Relaxed crystal structures

CdZnTe2 (P-4m2), relaxed in HSEsol:
{"group": "P-4m2", "cell": {"a": 4.428, "c": 6.302}, "sites": [["Cd", "1a", 0, 0, 0], ["Zn", "1c", 0.5, 0.5, 0.5], ["Te", "2g", 0, 0.5, 0.2689]]}

Cd16Zn16OTe31 (Cmm2), relaxed in HSEsol:
{"group": "Cmm2", "cell": {"a": 17.517, "b": 17.56, "c": 12.53}, "sites": [["O", "2a", 0, 0, 0.1388], ["Te", "2b", 0, 0.5, 0.1352], ["Te", "4c", 0.25, 0.25, 0.1339], ["Te", "4d", 0.2392, 0, 0.1366], ["Te", "4e", 0, 0.2437, 0.133], ["Te", "2a", 0, 0, 0.6345], ["Te", "2b", 0, 0.5, 0.6337], ["Te", "4c", 0.25, 0.25, 0.6345], ["Te", "4d", 0.2483, 0, 0.6348], ["Te", "4e", 0, 0.2501, 0.6351], ["Te", "8f", 0.1209, 0.1202, 0.3573], ["Te", "8f", 0.3739, 0.1254, 0.364], ["Te", "8f", 0.1198, 0.1223, 0.8739], ["Te", "8f", 0.3747, 0.1251, 0.8658], ["Cd", "4e", 0, 0.1035, 0.0254], ["Cd", "4e", 0, 0.3726, 0.0014], ["Cd", "8f", 0.2496, 0.1236, 0.0005], ["Cd", "4e", 0, 0.1257, 0.4999], ["Cd", "4e", 0, 0.375, 0.4986], ["Cd", "8f", 0.2466, 0.1238, 0.4965], ["Zn", "4d", 0.0958, 0, 0.2272], ["Zn", "4d", 0.3699, 0, 0.2481], ["Zn", "8f", 0.1247, 0.2486, 0.2499], ["Zn", "4d", 0.1241, 0, 0.7531], ["Zn", "4d", 0.3746, 0, 0.7493], ["Zn", "8f", 0.1241, 0.248, 0.7537]]}

Cd16Zn16OTe31 (Cmm2), relaxed in r2SCAN:
{"group": "Cmm2", "cell": {"a": 17.677, "b": 17.723, "c": 12.677}, "sites": [["O", "2a", 0, 0, 0.1404], ["Te", "2b", 0, 0.5, 0.1356], ["Te", "4c", 0.25, 0.25, 0.1342], ["Te", "4d", 0.2392, 0, 0.1367], ["Te", "4e", 0, 0.2438, 0.1331], ["Te", "2a", 0, 0, 0.6349], ["Te", "2b", 0, 0.5, 0.634], ["Te", "4c", 0.25, 0.25, 0.6351], ["Te", "4d", 0.2482, 0, 0.6352], ["Te", "4e", 0, 0.2501, 0.6355], ["Te", "8f", 0.1209, 0.1204, 0.3568], ["Te", "8f", 0.3739, 0.1255, 0.3631], ["Te", "8f", 0.1198, 0.1223, 0.873], ["Te", "8f", 0.3746, 0.125, 0.865], ["Cd", "4e", 0, 0.1032, 0.0255], ["Cd", "4e", 0, 0.3728, 0.001], ["Cd", "8f", 0.2496, 0.1236, 0.0003], ["Cd", "4e", 0, 0.1257, 0.4998], ["Cd", "4e", 0, 0.375, 0.4983], ["Cd", "8f", 0.2468, 0.1238, 0.4965], ["Zn", "4d", 0.0958, 0, 0.2279], ["Zn", "4d", 0.3699, 0, 0.2481], ["Zn", "8f", 0.1247, 0.2485, 0.2495], ["Zn", "4d", 0.124, 0, 0.7531], ["Zn", "4d", 0.3746, 0, 0.7489], ["Zn", "8f", 0.124, 0.2481, 0.7535]]}

Cd16Zn15InNTe31 (Cm), relaxed in HSEsol:
{"group": "Cm", "cell": {"a": 17.546, "b": 17.599, "c": 12.553, "beta": 89.95}, "sites": [["N", "2a", -0.0017, 0, 0.1346], ["Te", "2a", 0.5012, 0, 0.1343], ["Te", "4b", 0.2504, 0.2503, 0.134], ["Te", "4b", -0.0001, 0.2437, 0.1309], ["Te", "2a", 0.2463, 0, 0.1313], ["Te", "2a", 0.7599, 0, 0.1363], ["Te", "2a", -0.0001, 0, 0.6351], ["Te", "2a", 0.5001, 0, 0.6341], ["Te", "4b", 0.2502, 0.2509, 0.6357], ["Te", "4b", 0, 0.2505, 0.6353], ["Te", "2a", 0.2485, 0, 0.6363], ["Te", "2a", 0.7516, 0, 0.6344], ["Te", "4b", 0.1223, 0.1264, 0.3646], ["Te", "4b", 0.878, 0.12, 0.3568], ["Te", "4b", 0.1262, 0.3752, 0.3644], ["Te", "4b", 0.8746, 0.3743, 0.3642], ["Te", "4b", 0.1179, 0.123, 0.8734], ["Te", "4b", 0.8803, 0.1228, 0.8732], ["Te", "4b", 0.1253, 0.3749, 0.8656], ["Te", "4b", 0.8749, 0.3748, 0.8657], ["In", "2a", 0.0982, 0, 0.2279], ["Zn", "2a", 0.9049, 0, 0.2223], ["Zn", "2a", 0.3745, 0, 0.2508], ["Zn", "2a", 0.6305, 0, 0.2476], ["Zn", "4b", 0.1239, 0.2517, 0.2465], ["Zn", "4b", 0.8764, 0.2482, 0.2497], ["Zn", "2a", 0.1239, 0, 0.7547], ["Zn", "2a", 0.8752, 0, 0.7539], ["Zn", "2a", 0.375, 0, 0.7501], ["Zn", "2a", 0.6257, 0, 0.7494], ["Zn", "4b", 0.1241, 0.2479, 0.754], ["Zn", "4b", 0.876, 0.2477, 0.7542], ["Cd", "4b", -0.0021, 0.0998, 0.0274], ["Cd", "4b", 0.0001, 0.3725, 0.0012], ["Cd", "4b", 0.248, 0.1267, -0.0033], ["Cd", "4b", 0.7507, 0.1232, -0.0002], ["Cd", "4b", -0.0037, 0.1256, 0.5017], ["Cd", "4b", 0.0004, 0.3751, 0.4992], ["Cd", "4b", 0.2504, 0.1245, 0.501], ["Cd", "4b", 0.7535, 0.1239, 0.4966]]}

Cd15Zn16GaPTe31 (Cm), relaxed in HSEsol:
{"group": "Cm", "cell": {"a": 17.607, "b": 17.602, "c": 12.537, "beta": 89.86}, "sites": [["P", "2a", 0.0069, 0, 0.1267], ["Te", "2a", 0.4989, 0, 0.1345], ["Te", "4b", 0.2502, 0.2506, 0.1344], ["Te", "4b", -0.0004, 0.2469, 0.1364], ["Te", "2a", 0.2414, 0, 0.1268], ["Te", "2a", 0.7542, 0, 0.1314], ["Te", "2a", -0.0001, 0, 0.6343], ["Te", "2a", 0.4996, 0, 0.6344], ["Te", "4b", 0.2494, 0.2485, 0.6363], ["Te", "4b", 0.0001, 0.2481, 0.6362], ["Te", "2a", 0.249, 0, 0.6354], ["Te", "2a", 0.7501, 0, 0.6339], ["Te", "4b", 0.123, 0.1243, 0.3632], ["Te", "4b", 0.8793, 0.1234, 0.3598], ["Te", "4b", 0.1254, 0.3748, 0.3648], ["Te", "4b", 0.8734, 0.3751, 0.3641], ["Te", "4b", 0.123, 0.117, 0.8773], ["Te", "4b", 0.8741, 0.1224, 0.8687], ["Te", "4b", 0.1245, 0.3739, 0.8658], ["Te", "4b", 0.8748, 0.3745, 0.8664], ["Ga", "2a", 0.1123, 0, 0.0141], ["Cd", "2a", 0.8903, 0, 0.0115], ["Cd", "2a", 0.3734, 0, -0.0002], ["Cd", "2a", 0.6264, 0, 0.0009], ["Cd", "4b", 0.1241, 0.2497, 0.0023], ["Cd", "4b", 0.876, 0.2488, 0.0003], ["Cd", "2a", 0.1251, 0, 0.4987], ["Cd", "2a", 0.8749, 0, 0.4975], ["Cd", "2a", 0.3746, 0, 0.4998], ["Cd", "2a", 0.625, 0, 0.4993], ["Cd", "4b", 0.1247, 0.2491, 0.4991], ["Cd", "4b", 0.8753, 0.2479, 0.498], ["Zn", "4b", 0.0037, 0.1109, 0.2331], ["Zn", "4b", -0.0002, 0.3736, 0.2498], ["Zn", "4b", 0.2475, 0.1254, 0.249], ["Zn", "4b", 0.7517, 0.1234, 0.2502], ["Zn", "4b", 0.9983, 0.123, 0.7536], ["Zn", "4b", -0.0003, 0.3744, 0.7494], ["Zn", "4b", 0.249, 0.123, 0.7541], ["Zn", "4b", 0.7502, 0.1249, 0.7505]]}

Cd16Zn15InPTe31 (Cm), relaxed in HSEsol:
{"group": "Cm", "cell": {"a": 17.646, "b": 17.682, "c": 12.618, "beta": 90.02}, "sites": [["P", "2a", -0.0006, 0, 0.1371], ["Te", "2a", 0.4999, 0, 0.135], ["Te", "4b", 0.2499, 0.2506, 0.1349], ["Te", "4b", -0.0003, 0.2487, 0.1332], ["Te", "2a", 0.246, 0, 0.1372], ["Te", "2a", 0.7536, 0, 0.1367], ["Te", "2a", 0.9937, 0, 0.6278], ["Te", "2a", 0.5006, 0, 0.634], ["Te", "4b", 0.2502, 0.2504, 0.6349], ["Te", "4b", -0.0003, 0.2504, 0.6348], ["Te", "2a", 0.2552, 0, 0.6283], ["Te", "2a", 0.7499, 0, 0.6342], ["Te", "4b", 0.1241, 0.1234, 0.3617], ["Te", "4b", 0.8749, 0.1234, 0.3623], ["Te", "4b", 0.1252, 0.3751, 0.365], ["Te", "4b", 0.8751, 0.375, 0.3646], ["Te", "4b", 0.1216, 0.1306, 0.875], ["Te", "4b", 0.8776, 0.1248, 0.8688], ["Te", "4b", 0.1253, 0.3757, 0.8665], ["Te", "4b", 0.8747, 0.3748, 0.8659], ["Zn", "2a", 0.1097, 0, 0.237], ["Zn", "2a", 0.8893, 0, 0.2377], ["Zn", "2a", 0.3733, 0, 0.2488], ["Zn", "2a", 0.6269, 0, 0.2489], ["Zn", "4b", 0.124, 0.2498, 0.2499], ["Zn", "4b", 0.8757, 0.2493, 0.25], ["In", "2a", 0.1243, 0, 0.7523], ["Zn", "2a", 0.8717, 0, 0.7554], ["Zn", "2a", 0.378, 0, 0.753], ["Zn", "2a", 0.6253, 0, 0.7502], ["Zn", "4b", 0.1249, 0.2525, 0.749], ["Zn", "4b", 0.8752, 0.2489, 0.752], ["Cd", "4b", 0.9961, 0.1118, 0.0192], ["Cd", "4b", 0, 0.3745, 0.0013], ["Cd", "4b", 0.2517, 0.1243, 0.0038], ["Cd", "4b", 0.751, 0.1237, 0.0009], ["Cd", "4b", 0.9997, 0.1288, 0.4952], ["Cd", "4b", 0.0002, 0.3751, 0.4991], ["Cd", "4b", 0.2485, 0.1283, 0.4953], ["Cd", "4b", 0.7511, 0.1247, 0.4984]]}

Cd15Zn16InPTe31 (Cm), relaxed in HSEsol:
{"group": "Cm", "cell": {"a": 17.658, "b": 17.623, "c": 12.581, "beta": 89.97}, "sites": [["P", "2a", -0.0001, 0, 0.1354], ["Te", "2a", 0.4999, 0, 0.1346], ["Te", "4b", 0.2494, 0.2496, 0.1346], ["Te", "4b", 0, 0.2459, 0.1363], ["Te", "2a", 0.2476, 0, 0.1324], ["Te", "2a", 0.7518, 0, 0.1323], ["Te", "2a", -0.0005, 0, 0.6332], ["Te", "2a", 0.4996, 0, 0.6346], ["Te", "4b", 0.2503, 0.2506, 0.6349], ["Te", "4b", -0.0004, 0.2499, 0.6345], ["Te", "2a", 0.2502, 0, 0.6337], ["Te", "2a", 0.7501, 0, 0.6345], ["Te", "4b", 0.1229, 0.1245, 0.3636], ["Te", "4b", 0.8759, 0.1247, 0.3624], ["Te", "4b", 0.1247, 0.3744, 0.3648], ["Te", "4b", 0.8753, 0.3742, 0.3649], ["Te", "4b", 0.1244, 0.1217, 0.8687], ["Te", "4b", 0.8757, 0.1216, 0.868], ["Te", "4b", 0.1248, 0.3747, 0.8657], ["Te", "4b", 0.8744, 0.3749, 0.8654], ["Cd", "2a", 0.1111, 0, 0.0153], ["Cd", "2a", 0.8884, 0, 0.0152], ["Cd", "2a", 0.3742, 0, 0.001], ["Cd", "2a", 0.6258, 0, 0.0007], ["Cd", "4b", 0.1239, 0.249, -0.0002], ["Cd", "4b", 0.8757, 0.2487, 0], ["In", "2a", 0.1251, 0, 0.4986], ["Cd", "2a", 0.8727, 0, 0.4959], ["Cd", "2a", 0.3767, 0, 0.497], ["Cd", "2a", 0.6249, 0, 0.4994], ["Cd", "4b", 0.125, 0.2503, 0.5011], ["Cd", "4b", 0.8751, 0.2485, 0.4988], ["Zn", "4b", -0.0033, 0.1099, 0.2353], ["Zn", "4b", 0.0001, 0.373, 0.248], ["Zn", "4b", 0.2511, 0.1236, 0.2489], ["Zn", "4b", 0.75, 0.1241, 0.2491], ["Zn", "4b", 1.0005, 0.1269, 0.7534], ["Zn", "4b", -0.0001, 0.3749, 0.7506], ["Zn", "4b", 0.2481, 0.1269, 0.7528], ["Zn", "4b", 0.751, 0.1243, 0.7523]]}

Cd15Zn16AlPTe31 (Cm), relaxed in HSEsol:
{"group": "Cm", "cell": {"a": 17.608, "b": 17.601, "c": 12.54, "beta": 89.87}, "sites": [["P", "2a", 0.0081, 0, 0.1262], ["Te", "2a", 0.4991, 0, 0.1345], ["Te", "4b", 0.2502, 0.2506, 0.1344], ["Te", "4b", -0.0005, 0.2468, 0.1366], ["Te", "2a", 0.2415, 0, 0.1268], ["Te", "2a", 0.7544, 0, 0.1313], ["Te", "2a", -0.0002, 0, 0.6342], ["Te", "2a", 0.4997, 0, 0.6344], ["Te", "4b", 0.2495, 0.2486, 0.6361], ["Te", "4b", 0.0001, 0.2481, 0.6361], ["Te", "2a", 0.2491, 0, 0.6354], ["Te", "2a", 0.7501, 0, 0.634], ["Te", "4b", 0.1228, 0.1243, 0.3631], ["Te", "4b", 0.8793, 0.1234, 0.3598], ["Te", "4b", 0.1254, 0.3748, 0.3648], ["Te", "4b", 0.8734, 0.3751, 0.364], ["Te", "4b", 0.1231, 0.117, 0.8769], ["Te", "4b", 0.874, 0.1222, 0.8689], ["Te", "4b", 0.1245, 0.3739, 0.8658], ["Te", "4b", 0.8748, 0.3745, 0.8664], ["Al", "2a", 0.1135, 0, 0.0129], ["Cd", "2a", 0.891, 0, 0.0123], ["Cd", "2a", 0.3737, 0, -0.0001], ["Cd", "2a", 0.6267, 0, 0.001], ["Cd", "4b", 0.124, 0.2497, 0.0024], ["Cd", "4b", 0.876, 0.2487, 0.0002], ["Cd", "2a", 0.1251, 0, 0.4985], ["Cd", "2a", 0.8748, 0, 0.4974], ["Cd", "2a", 0.3746, 0, 0.4998], ["Cd", "2a", 0.6251, 0, 0.4993], ["Cd", "4b", 0.1247, 0.2491, 0.4991], ["Cd", "4b", 0.8753, 0.2479, 0.4979], ["Zn", "4b", 0.0034, 0.1104, 0.2328], ["Zn", "4b", -0.0002, 0.3735, 0.2497], ["Zn", "4b", 0.2475, 0.1257, 0.2493], ["Zn", "4b", 0.7518, 0.1234, 0.2502], ["Zn", "4b", 0.998, 0.123, 0.7534], ["Zn", "4b", -0.0002, 0.3744, 0.7495], ["Zn", "4b", 0.2492, 0.1232, 0.7536], ["Zn", "4b", 0.7502, 0.1249, 0.7507]]}

MgCd15Zn16Te31S (Cm), relaxed in HSEsol:
{"group": "Cm", "cell": {"a": 17.62, "b": 17.598, "c": 12.584, "beta": 90.01}, "sites": [["S", "2a", 0.0005, 0, 0.1353], ["Te", "2a", 0.4994, 0, 0.1346], ["Te", "4b", 0.2496, 0.2498, 0.1342], ["Te", "4b", -0.0001, 0.2456, 0.135], ["Te", "2a", 0.245, 0, 0.132], ["Te", "2a", 0.7525, 0, 0.1339], ["Te", "2a", -0.0002, 0, 0.6347], ["Te", "2a", 0.4998, 0, 0.6343], ["Te", "4b", 0.2497, 0.2498, 0.6349], ["Te", "4b", -0.0001, 0.2492, 0.6348], ["Te", "2a", 0.2499, 0, 0.6347], ["Te", "2a", 0.7498, 0, 0.6349], ["Te", "4b", 0.123, 0.1232, 0.3621], ["Te", "4b", 0.8767, 0.1233, 0.362], ["Te", "4b", 0.125, 0.3746, 0.3649], ["Te", "4b", 0.8745, 0.3746, 0.3647], ["Te", "4b", 0.1238, 0.1205, 0.8706], ["Te", "4b", 0.8761, 0.1228, 0.8689], ["Te", "4b", 0.1249, 0.3747, 0.8658], ["Te", "4b", 0.8747, 0.3749, 0.8657], ["Mg", "2a", 0.1116, 0, 0.0144], ["Cd", "2a", 0.8842, 0, 0.0108], ["Cd", "2a", 0.3729, 0, 0.001], ["Cd", "2a", 0.6257, 0, 0.0007], ["Cd", "4b", 0.1244, 0.249, -0.0008], ["Cd", "4b", 0.8752, 0.2499, 0.0002], ["Cd", "2a", 0.125, 0, 0.5002], ["Cd", "2a", 0.8745, 0, 0.5002], ["Cd", "2a", 0.3749, 0, 0.4994], ["Cd", "2a", 0.6248, 0, 0.4996], ["Cd", "4b", 0.1243, 0.2486, 0.4986], ["Cd", "4b", 0.8752, 0.2486, 0.4987], ["Zn", "4b", -0.0001, 0.1135, 0.2406], ["Zn", "4b", -0.0002, 0.3729, 0.2492], ["Zn", "4b", 0.2493, 0.1243, 0.2494], ["Zn", "4b", 0.7502, 0.125, 0.2498], ["Zn", "4b", 1.0004, 0.1247, 0.7517], ["Zn", "4b", -0.0002, 0.3748, 0.7499], ["Zn", "4b", 0.2487, 0.1244, 0.7521], ["Zn", "4b", 0.7507, 0.1247, 0.7517]]}

Cd15Zn16HfSiTe31 (Cm), relaxed in r2SCAN:
{"group": "Cm", "cell": {"a": 17.878, "b": 17.803, "c": 12.771, "beta": 89.97}, "sites": [["Si", "2a", 0.0017, 0, 0.1377], ["Te", "2a", 0.5005, 0, 0.1351], ["Te", "4b", 0.2487, 0.2494, 0.1352], ["Te", "4b", -0.0007, 0.2486, 0.1366], ["Te", "2a", 0.2495, 0, 0.1307], ["Te", "2a", 0.7503, 0, 0.1331], ["Te", "2a", 0.0021, 0, 0.6311], ["Te", "2a", 0.4994, 0, 0.6353], ["Te", "4b", 0.2502, 0.2512, 0.6358], ["Te", "4b", -0.0007, 0.2505, 0.6344], ["Te", "2a", 0.2485, 0, 0.6341], ["Te", "2a", 0.7504, 0, 0.6349], ["Te", "4b", 0.1266, 0.12, 0.3682], ["Te", "4b", 0.8728, 0.1266, 0.3637], ["Te", "4b", 0.1238, 0.3734, 0.3652], ["Te", "4b", 0.8762, 0.3742, 0.3649], ["Te", "4b", 0.125, 0.1219, 0.8668], ["Te", "4b", 0.8746, 0.1213, 0.8663], ["Te", "4b", 0.1248, 0.3746, 0.8652], ["Te", "4b", 0.8746, 0.3748, 0.8645], ["Cd", "2a", 0.1094, 0, 0.0153], ["Cd", "2a", 0.891, 0, 0.0181], ["Cd", "2a", 0.3758, 0, 0.0007], ["Cd", "2a", 0.6259, 0, 0.0008], ["Cd", "4b", 0.123, 0.2483, 0], ["Cd", "4b", 0.8752, 0.2479, -0.0003], ["Hf", "2a", 0.1261, 0, 0.5013], ["Cd", "2a", 0.871, 0, 0.4926], ["Cd", "2a", 0.3778, 0, 0.4961], ["Cd", "2a", 0.6252, 0, 0.4994], ["Cd", "4b", 0.1254, 0.2499, 0.5028], ["Cd", "4b", 0.8741, 0.2492, 0.5001], ["Zn", "4b", 0.9882, 0.1118, 0.2287], ["Zn", "4b", 0.0002, 0.3742, 0.2478], ["Zn", "4b", 0.2552, 0.1227, 0.2455], ["Zn", "4b", 0.7484, 0.1236, 0.2494], ["Zn", "4b", 0, 0.1304, 0.7569], ["Zn", "4b", 0.0002, 0.3749, 0.7509], ["Zn", "4b", 0.2483, 0.1304, 0.7554], ["Zn", "4b", 0.7508, 0.1242, 0.7522]]}

Cd15Zn16AlPTe31 (Cm), relaxed in r2SCAN:
{"group": "Cm", "cell": {"a": 17.795, "b": 17.757, "c": 12.688, "beta": 89.96}, "sites": [["P", "2a", 0.0001, 0, 0.1371], ["Te", "2a", 0.5, 0, 0.1354], ["Te", "4b", 0.2492, 0.2485, 0.1363], ["Te", "4b", 0.0003, 0.245, 0.1376], ["Te", "2a", 0.2477, 0, 0.1331], ["Te", "2a", 0.7519, 0, 0.133], ["Te", "2a", 0.0063, 0, 0.6264], ["Te", "2a", 0.4989, 0, 0.6347], ["Te", "4b", 0.2504, 0.2507, 0.6356], ["Te", "4b", -0.0002, 0.25, 0.635], ["Te", "2a", 0.2438, 0, 0.627], ["Te", "2a", 0.7511, 0, 0.6346], ["Te", "4b", 0.1233, 0.1177, 0.3707], ["Te", "4b", 0.8757, 0.1247, 0.3619], ["Te", "4b", 0.1248, 0.3734, 0.3647], ["Te", "4b", 0.8755, 0.3742, 0.3645], ["Te", "4b", 0.1245, 0.1215, 0.8681], ["Te", "4b", 0.8768, 0.1212, 0.8665], ["Te", "4b", 0.1249, 0.3747, 0.865], ["Te", "4b", 0.8735, 0.3752, 0.8636], ["Cd", "2a", 0.1106, 0, 0.0162], ["Cd", "2a", 0.8892, 0, 0.0159], ["Cd", "2a", 0.3744, 0, 0.0008], ["Cd", "2a", 0.6259, 0, 0.0007], ["Cd", "4b", 0.124, 0.2489, 0], ["Cd", "4b", 0.8757, 0.2487, -0.0001], ["Al", "2a", 0.1254, 0, 0.4988], ["Cd", "2a", 0.8746, 0, 0.4963], ["Cd", "2a", 0.3752, 0, 0.4973], ["Cd", "2a", 0.6251, 0, 0.4993], ["Cd", "4b", 0.1252, 0.2485, 0.5008], ["Cd", "4b", 0.8752, 0.2485, 0.499], ["Zn", "4b", 0.997, 0.1088, 0.237], ["Zn", "4b", 0.0003, 0.3726, 0.248], ["Zn", "4b", 0.2504, 0.1224, 0.2512], ["Zn", "4b", 0.7499, 0.1244, 0.2491], ["Zn", "4b", 0.0017, 0.1261, 0.7514], ["Zn", "4b", -0.0004, 0.375, 0.7506], ["Zn", "4b", 0.2471, 0.1261, 0.7506], ["Zn", "4b", 0.7514, 0.1241, 0.7524]]}

Cd15Zn16AlPTe31 (P1), relaxed in HSEsol:
{"group": "P1", "cell": {"a": 12.438, "b": 12.439, "c": 12.559, "alpha": 90.03, "beta": 90.03, "gamma": 90.16}, "sites": [["P", "1a", 0.0021, 0.0022, 0.137], ["Te", "1a", 0.501, 0.0014, 0.1352], ["Te", "1a", -0.0014, 0.4997, 0.1352], ["Te", "1a", 0.4999, 0.4996, 0.1351], ["Te", "1a", 0.2464, 0.2461, 0.1361], ["Te", "1a", 0.7512, 0.2478, 0.1324], ["Te", "1a", 0.2478, 0.7513, 0.1321], ["Te", "1a", 0.7544, 0.7539, 0.1379], ["Te", "1a", -0.001, 0.0006, 0.6346], ["Te", "1a", 0.5001, -0.0001, 0.6344], ["Te", "1a", -0.0001, 0.5003, 0.6344], ["Te", "1a", 0.5061, 0.4942, 0.6275], ["Te", "1a", 0.2493, 0.2491, 0.6352], ["Te", "1a", 0.7442, 0.256, 0.6274], ["Te", "1a", 0.251, 0.7492, 0.6337], ["Te", "1a", 0.751, 0.7509, 0.6348], ["Te", "1a", 0.2472, 0.0018, 0.3629], ["Te", "1a", 0.7522, -0.001, 0.3624], ["Te", "1a", 0.001, 0.2464, 0.3627], ["Te", "1a", -0.0019, 0.7513, 0.3627], ["Te", "1a", 0.2492, 0.5, 0.3649], ["Te", "1a", 0.745, 0.4941, 0.3716], ["Te", "1a", 0.5058, 0.2551, 0.3717], ["Te", "1a", 0.4997, 0.7508, 0.3649], ["Te", "1a", 0.2466, 0.997, 0.8672], ["Te", "1a", 0.7536, 0.0044, 0.8686], ["Te", "1a", 0.9956, 0.2472, 0.8662], ["Te", "1a", 0.003, 0.7543, 0.8696], ["Te", "1a", 0.2511, 0.4988, 0.8647], ["Te", "1a", 0.7504, 0.5007, 0.8654], ["Te", "1a", 0.4996, 0.25, 0.8655], ["Te", "1a", 0.5015, 0.7492, 0.8646], ["Cd", "1a", 0.1139, 0.8891, 0.0146], ["Cd", "1a", 0.6278, 0.875, 0], ["Cd", "1a", 0.1217, 0.3745, -0.0021], ["Cd", "1a", 0.6259, 0.3748, 0.0002], ["Cd", "1a", 0.3745, 0.1221, -0.0019], ["Cd", "1a", 0.8889, 0.1141, 0.0144], ["Cd", "1a", 0.375, 0.6257, 0], ["Cd", "1a", 0.8747, 0.6278, 0.0002], ["Cd", "1a", 0.1224, 0.873, 0.5005], ["Cd", "1a", 0.6268, 0.8757, 0.4991], ["Cd", "1a", 0.1259, 0.3746, 0.5004], ["Zn", "1a", 0.6252, 0.3754, 0.4996], ["Cd", "1a", 0.3762, 0.1274, 0.5], ["Cd", "1a", 0.8714, 0.1241, 0.5009], ["Cd", "1a", 0.377, 0.6234, 0.5], ["Cd", "1a", 0.8742, 0.6252, 0.4987], ["Al", "1a", 0.1127, 0.1127, 0.239], ["Zn", "1a", 0.6266, 0.1272, 0.2523], ["Zn", "1a", 0.1247, 0.6264, 0.2496], ["Zn", "1a", 0.6276, 0.6254, 0.2512], ["Zn", "1a", 0.3765, 0.3742, 0.254], ["Zn", "1a", 0.8711, 0.3747, 0.2492], ["Zn", "1a", 0.3749, 0.8737, 0.2466], ["Zn", "1a", 0.8903, 0.8902, 0.2397], ["Zn", "1a", 0.1242, 0.1248, 0.7523], ["Zn", "1a", 0.6269, 0.1264, 0.7496], ["Zn", "1a", 0.1246, 0.6267, 0.7522], ["Zn", "1a", 0.6255, 0.6234, 0.7474], ["Zn", "1a", 0.3773, 0.3752, 0.7476], ["Zn", "1a", 0.873, 0.3743, 0.7487], ["Zn", "1a", 0.3746, 0.8748, 0.7513], ["Zn", "1a", 0.8749, 0.8755, 0.7535]]}
